Relaxed structures: Fm-3m Cu(100) on I41/a SrZnF4(001)

9 cells of Cu(100) on 2 of SrZnF4(001), with [01-1] along [110]; the film is strained by +1.4% and +1.4% in the plane and −2.0% along its normal. The learned potential PET-MAD placed the film on the substrate, for up to three pairs of terminations. DFT then relaxed up to 6 Å on each side of the interface, with the rest of the substrate held and the rest of the film rigid, and the same atoms of each slab alone.

The interface (Cu63F56Sr14Zn14), relaxed in r2SCAN+rVV10:
147
Lattice="5.4266 5.4266 0 -5.4266 5.4266 0 0 0 44.8" pbc="T T F"
F -1.057 1.279 6.648
F 1.059 4.148 6.649
F -1.057 6.706 6.648
F 1.059 9.575 6.649
Zn -0.002 5.426 7.546
Zn 5.425 5.426 7.546
Sr 2.713 2.712 7.602
Sr 2.713 8.139 7.602
F -4.049 6.354 8.546
F 1.378 6.354 8.546
F -1.367 4.487 8.554
F 4.059 4.487 8.554
F -1.389 1.826 9.515
F 1.401 3.589 9.52
F -1.389 7.252 9.515
F 1.401 9.016 9.52
Zn 0 2.714 10.49
Sr -2.714 5.425 10.476
Sr 2.713 5.425 10.476
Zn 0 8.14 10.49
F 0.899 1.335 11.477
F -0.897 4.092 11.478
F 0.899 6.761 11.477
F -0.897 9.519 11.478
F -3.623 4.079 12.378
F 1.803 4.079 12.378
F -1.803 6.774 12.378
F 3.623 6.774 12.378
Sr 0 0 13.38
Zn -2.713 2.713 13.38
Zn 2.713 2.713 13.38
Sr 0 5.427 13.38
F 1.348 1.803 14.383
F -1.348 3.623 14.383
F 1.348 7.23 14.383
F -1.348 9.05 14.383
F -4.079 4.517 15.265
F 1.348 4.517 15.265
F -1.348 6.337 15.265
F 4.079 6.337 15.265
Sr 0 2.713 16.268
Zn -2.713 5.427 16.268
Zn 2.713 5.427 16.268
Sr 0 8.14 16.268
F -1.803 4.061 17.27
F 3.623 4.061 17.27
F -3.623 6.792 17.27
F 1.803 6.792 17.27
F -0.91 1.366 18.153
F 0.91 4.061 18.153
F -0.91 6.792 18.153
F 0.91 9.488 18.153
Zn 0 0 19.155
Sr -2.713 2.713 19.155
Sr 2.713 2.713 19.155
Zn 0 5.427 19.155
F -1.366 4.517 20.158
F 4.061 4.517 20.158
F -4.061 6.337 20.158
F 1.366 6.337 20.158
F -1.345 1.816 21
F 1.446 3.71 21.002
F -1.445 7.186 21.02
F 1.319 8.975 21.125
Zn 0.061 2.782 21.875
Sr -2.786 5.34 22.095
Sr 2.807 5.492 22.096
Zn -0.068 8.004 22.057
F 0.758 1.296 22.891
F -0.936 4.013 22.933
F 0.87 6.591 22.915
F -0.879 9.416 23.153
F -1.636 6.77 23.705
F 1.839 3.991 23.809
F 3.262 6.811 24.372
F -3.448 4.296 24.451
Zn -2.154 8.37 24.619
Sr -0.006 5.237 24.783
Sr 0.1 0.599 25.061
F 0.471 7.445 25.634
Zn 2.413 8.141 25.614
F -0.352 3.06 25.806
F 4.014 4.219 25.828
F -3.275 7.227 25.772
Cu 0.167 7.349 27.745
Cu -1.744 1.939 27.828
Cu 0.143 3.736 27.754
Cu 3.79 3.792 27.833
Cu -3.453 7.307 27.806
Cu -3.447 3.78 27.866
Cu -1.653 5.518 27.882
Cu 1.958 5.557 27.852
Cu -5.266 5.556 28.049
Cu 1.954 3.725 29.51
Cu 0.156 5.539 29.515
Cu -1.633 7.375 29.517
Cu 0.146 1.98 29.559
Cu -1.638 3.734 29.577
Cu -3.433 5.566 29.603
Cu 3.735 5.564 29.587
Cu 1.93 7.362 29.566
Cu 0.147 9.122 29.577
Cu -1.661 1.935 31.311
Cu -3.467 3.745 31.308
Cu 0.162 3.752 31.318
Cu 1.945 5.543 31.313
Cu -5.279 5.553 31.308
Cu -1.64 5.56 31.317
Cu 0.146 7.34 31.318
Cu -3.456 7.372 31.308
Cu -1.669 9.167 31.31
Cu 0.151 1.934 33.078
Cu -1.658 3.743 33.078
Cu 1.96 3.743 33.078
Cu -3.466 5.552 33.078
Cu 0.151 5.552 33.078
Cu 3.769 5.552 33.078
Cu -1.658 7.361 33.078
Cu 1.96 7.361 33.078
Cu 0.151 9.17 33.078
Cu -1.658 1.935 34.795
Cu -3.467 3.744 34.795
Cu 0.151 3.744 34.795
Cu -5.276 5.553 34.795
Cu -1.658 5.553 34.795
Cu 1.96 5.553 34.795
Cu -3.467 7.362 34.795
Cu 0.151 7.362 34.795
Cu -1.658 9.17 34.795
Cu 0.148 1.933 36.542
Cu -1.661 3.742 36.542
Cu 1.957 3.742 36.542
Cu -3.469 5.551 36.542
Cu 0.148 5.551 36.542
Cu 3.766 5.551 36.542
Cu -1.661 7.36 36.542
Cu 1.957 7.36 36.542
Cu 0.148 9.169 36.542
Cu -1.661 1.933 38.226
Cu -3.47 3.741 38.226
Cu 0.148 3.741 38.226
Cu -5.279 5.55 38.226
Cu -1.661 5.55 38.226
Cu 1.957 5.55 38.226
Cu -3.47 7.359 38.226
Cu 0.148 7.359 38.226
Cu -1.661 9.168 38.226

The strained slab of Fm-3m Cu(100) alone (Cu63), relaxed in r2SCAN+rVV10:
63
Lattice="5.4266 5.4266 0 -5.4266 5.4266 0 0 0 24" pbc="T T F"
Cu -1.661 1.931 6.786
Cu -3.469 3.74 6.786
Cu 0.149 3.739 6.786
Cu -5.278 5.549 6.786
Cu -1.66 5.548 6.786
Cu 1.958 5.548 6.786
Cu -3.469 7.357 6.786
Cu 0.149 7.357 6.786
Cu -1.66 9.166 6.786
Cu 0.149 1.931 8.481
Cu -1.66 3.739 8.481
Cu 1.958 3.739 8.481
Cu -3.469 5.548 8.481
Cu 0.149 5.548 8.481
Cu 3.766 5.548 8.481
Cu -1.659 7.357 8.481
Cu 1.958 7.357 8.481
Cu 0.149 9.166 8.481
Cu -1.66 1.931 10.235
Cu -3.469 3.74 10.235
Cu 0.149 3.739 10.235
Cu -5.277 5.548 10.235
Cu -1.659 5.548 10.235
Cu 1.958 5.548 10.235
Cu -3.468 7.357 10.235
Cu 0.149 7.357 10.235
Cu -1.66 9.166 10.235
Cu 0.15 1.931 12.001
Cu -1.659 3.74 12.001
Cu 1.958 3.739 12.001
Cu -3.468 5.548 12.001
Cu 0.149 5.548 12.001
Cu 3.767 5.548 12.001
Cu -1.659 7.357 12.001
Cu 1.958 7.357 12.001
Cu 0.149 9.166 12.001
Cu -1.66 1.931 13.718
Cu -3.469 3.74 13.718
Cu 0.149 3.74 13.718
Cu -5.278 5.549 13.718
Cu -1.66 5.549 13.718
Cu 1.958 5.549 13.718
Cu -3.469 7.358 13.718
Cu 0.149 7.358 13.718
Cu -1.66 9.167 13.718
Cu 0.147 1.93 15.465
Cu -1.662 3.739 15.465
Cu 1.956 3.738 15.465
Cu -3.471 5.547 15.465
Cu 0.147 5.547 15.465
Cu 3.764 5.547 15.465
Cu -1.662 7.356 15.465
Cu 1.956 7.356 15.465
Cu 0.147 9.165 15.465
Cu -1.663 1.929 17.148
Cu -3.472 3.738 17.148
Cu 0.146 3.738 17.148
Cu -5.28 5.547 17.148
Cu -1.663 5.547 17.148
Cu 1.955 5.547 17.148
Cu -3.472 7.356 17.148
Cu 0.146 7.356 17.148
Cu -1.663 9.165 17.148
